Relaxed structures: Fm-3m ZrC(100) on I4/mmm Pa(110)

5 cells of ZrC(100) on 6 of Pa(110), with [011] along [1-1-1]; the film is strained by −0.5% and −4.1% in the plane and +1.0% along its normal. The learned potential PET-MAD placed the film on the substrate, for up to three pairs of terminations. DFT then relaxed up to 6 Å on each side of the interface, with the rest of the substrate held and the rest of the film rigid, and the same atoms of each slab alone.

The slab of I4/mmm Pa(110) alone (30 Pa atoms), relaxed in r2SCAN+rVV10:
30
Lattice="-1.5902 2.7655 0 -14.3114 -8.2966 0 0 0 25.6" pbc="T T F"
Pa -12.72 -5.532 7.207
Pa -11.13 -2.767 7.207
Pa -7.95 -2.767 7.207
Pa -6.359 -0.001 7.207
Pa -3.179 -0.001 7.207
Pa -1.589 2.764 7.207
Pa -14.31 -5.536 9.97
Pa -11.13 -5.536 9.97
Pa -9.54 -2.771 9.97
Pa -6.36 -2.771 9.97
Pa -4.769 -0.005 9.97
Pa -1.589 -0.005 9.97
Pa -12.721 -5.531 12.732
Pa -9.541 -5.531 12.732
Pa -7.951 -2.765 12.732
Pa -4.77 -2.766 12.732
Pa -3.18 0 12.732
Pa 0 0 12.732
Pa -14.327 -5.502 15.487
Pa -11.149 -5.511 15.49
Pa -9.556 -2.736 15.488
Pa -6.378 -2.744 15.49
Pa -4.785 0.03 15.488
Pa -1.608 0.021 15.491
Pa -12.75 -5.495 18.174
Pa -9.575 -5.505 18.171
Pa -7.98 -2.73 18.175
Pa -4.804 -2.738 18.171
Pa -3.209 0.037 18.175
Pa -0.034 0.027 18.171

The strained slab of Fm-3m ZrC(100) alone (25 C and 25 Zr atoms), relaxed in r2SCAN+rVV10:
50
Lattice="-1.5902 2.7655 0 -14.3114 -8.2966 0 0 0 23.04" pbc="T T F"
C -14.437 -6.762 6.777
C -11.575 -5.103 6.777
Zr -13.802 -4.549 6.844
C -8.713 -3.443 6.777
Zr -10.939 -2.89 6.844
C -5.85 -1.784 6.777
Zr -8.077 -1.231 6.844
C -2.988 -0.125 6.777
Zr -5.215 0.429 6.844
Zr -2.353 2.088 6.844
C -13.801 -4.549 9.125
C -10.939 -2.89 9.125
C -8.077 -1.23 9.125
C -5.215 0.429 9.125
C -2.352 2.088 9.125
Zr -14.438 -6.761 9.161
Zr -11.575 -5.102 9.161
Zr -8.713 -3.443 9.161
Zr -5.851 -1.783 9.161
Zr -2.988 -0.124 9.161
C -14.438 -6.761 11.52
C -11.575 -5.102 11.52
Zr -13.801 -4.549 11.52
C -8.713 -3.443 11.52
Zr -10.939 -2.889 11.52
C -5.851 -1.783 11.52
Zr -8.077 -1.23 11.52
C -2.988 -0.124 11.52
Zr -5.215 0.429 11.52
Zr -2.352 2.088 11.52
Zr -14.439 -6.76 13.858
Zr -11.577 -5.101 13.858
C -13.804 -4.55 13.901
Zr -8.715 -3.442 13.858
C -10.941 -2.891 13.901
Zr -5.852 -1.782 13.858
C -8.079 -1.231 13.901
Zr -2.99 -0.123 13.858
C -5.217 0.428 13.901
C -2.355 2.087 13.901
Zr -13.803 -4.55 16.179
Zr -10.941 -2.89 16.179
Zr -8.079 -1.231 16.179
Zr -5.217 0.428 16.179
Zr -2.354 2.088 16.179
C -14.438 -6.763 16.263
C -11.575 -5.104 16.263
C -8.713 -3.445 16.263
C -5.851 -1.786 16.263
C -2.989 -0.126 16.263
